Relaxed point defects in TmSb (Fm-3m)

Each is one defect in a periodic cell, named by the atoms that it adds and removes. Nearby atoms may have rearranged, and its site needn't be the most stable one. Unless it was free, the lattice is the bulk crystal's, which may come from another functional.

One interstitial H atom (HSb16Tm16), relaxed in r2SCAN+rVV10 with the lattice free:
33
Lattice="-6.0808 6.0808 6.0808 -6.0808 -6.0808 6.0808 6.0808 -6.0808 6.0808" pbc="T T T"
Tm 0 -2.951 3.067
Tm -3.053 -0.047 3.067
Sb 2.966 -6.068 6.106
Tm 6.006 -6.053 6.121
Sb -0.015 -3.087 6.106
Tm -3.053 -2.951 6.121
Tm 0 -0.047 6.121
Sb -3.038 0.089 6.106
Sb -6.02 3.07 6.106
Sb -3.156 -5.951 6.223
Sb -6.096 -3.011 6.182
Sb 2.925 -3.128 9.046
Sb -5.978 0.13 9.046
Sb -0.015 -6.068 9.087
Tm -0.075 -3.026 9.148
Tm -2.979 0.028 9.148
Tm 0 -9.107 9.223
Tm -3.053 -6.053 9.223
Sb -6.096 -5.992 9.163
Sb -3.115 -3.011 9.163
Sb -9.119 2.994 9.163
Tm -6.215 -2.892 9.282
Tm -9 -0.106 9.282
H -7.608 -1.499 10.675
Tm -3.053 -9.107 12.127
Tm 0 -6.053 12.127
Tm -9 -2.892 12.067
Tm -6.215 -0.106 12.067
Tm -2.979 -3.026 12.202
Sb -3.038 -6.068 12.263
Sb -5.978 -3.128 12.304
Sb -6.02 -6.068 15.244
Sb -9.119 -3.011 15.168
